Relaxed crystal structures

Cs2HgPdI6 (I4/mmm), relaxed in r2SCAN+rVV10:
{"group": "I4/mmm", "cell": {"a": 8.362, "c": 11.653}, "sites": [["Cs", "4d", 0, 0.5, 0.25], ["Pd", "2a", 0, 0, 0], ["Hg", "2b", 0, 0, 0.5], ["I", "4e", 0, 0, 0.2696], ["I", "8h", 0.2242, 0.2242, 0]]}

Cs2AgPdI5 (P4/mmm), relaxed in r2SCAN+rVV10:
{"group": "P4/mmm", "cell": {"a": 8.18, "c": 5.474}, "sites": [["Cs", "2e", 0, 0.5, 0.5], ["Pd", "1a", 0, 0, 0], ["Ag", "1c", 0.5, 0.5, 0], ["I", "1d", 0.5, 0.5, 0.5], ["I", "4j", 0.2284, 0.2284, 0]]}

Cs2LiPdI5 (P4/mmm), relaxed in r2SCAN+rVV10:
{"group": "P4/mmm", "cell": {"a": 8.273, "c": 5.309}, "sites": [["Cs", "2e", 0, 0.5, 0.5], ["Pd", "1a", 0, 0, 0], ["Li", "1c", 0.5, 0.5, 0], ["I", "1d", 0.5, 0.5, 0.5], ["I", "4j", 0.225, 0.225, 0]]}

Cs2AgPdI5 (Pmm2), relaxed in r2SCAN+rVV10:
{"group": "Pmm2", "cell": {"a": 5.055, "b": 8.486, "c": 8.558}, "sites": [["Cs", "1a", 0, 0, 0], ["Cs", "1b", 0, 0.5, 0.4897], ["Ag", "1c", 0.5, 0, 0.5865], ["Pd", "1d", 0.5, 0.5, 0.0013], ["I", "1a", 0, 0, 0.4656], ["I", "2h", 0.5, 0.2805, 0.2166], ["I", "2h", 0.5, 0.283, 0.7774]]}

Cs2CuPdI5 (Pmm2), relaxed in r2SCAN+rVV10:
{"group": "Pmm2", "cell": {"a": 4.693, "b": 8.397, "c": 8.71}, "sites": [["Cs", "1a", 0, 0, 0], ["Cs", "1b", 0, 0.5, 0.4858], ["Cu", "1c", 0.5, 0, 0.6176], ["Pd", "1d", 0.5, 0.5, -0.0051], ["I", "1a", 0, 0, 0.4925], ["I", "2h", 0.5, 0.2798, 0.2091], ["I", "2h", 0.5, 0.2794, 0.7721]]}

Cs2PdAuI5 (Pmm2), relaxed in r2SCAN+rVV10:
{"group": "Pmm2", "cell": {"a": 4.921, "b": 8.512, "c": 8.639}, "sites": [["Cs", "1a", 0, 0, 0], ["Cs", "1b", 0, 0.5, 0.495], ["Au", "1c", 0.5, 0, 0.5842], ["Pd", "1d", 0.5, 0.5, 0.0063], ["I", "1a", 0, 0, 0.4702], ["I", "2h", 0.5, 0.2799, 0.2203], ["I", "2h", 0.5, 0.2843, 0.7844]]}

Cs2AgPdI5 (Amm2), relaxed in r2SCAN+rVV10:
{"group": "Amm2", "cell": {"a": 5.198, "b": 11.707, "c": 12.04}, "sites": [["Cs", "4e", 0.5, 0.2491, 0.247], ["Pd", "2a", 0, 0, 0.0024], ["Ag", "2a", 0, 0, 0.5421], ["I", "2b", 0.5, 0, 0.4743], ["I", "2a", 0, 0, 0.2195], ["I", "2a", 0, 0, 0.7815], ["I", "4d", 0, 0.2258, 0.0002]]}

Ag2PdI4 (Cmce), relaxed in r2SCAN+rVV10:
{"group": "Cmce", "cell": {"a": 11.429, "b": 8.695, "c": 8.652}, "sites": [["Pd", "4a", 0, 0, 0], ["Ag", "8e", 0.25, 0.2666, 0.25], ["I", "8d", 0.231, 0, 0], ["I", "8f", 0, 0.2104, 0.221]]}
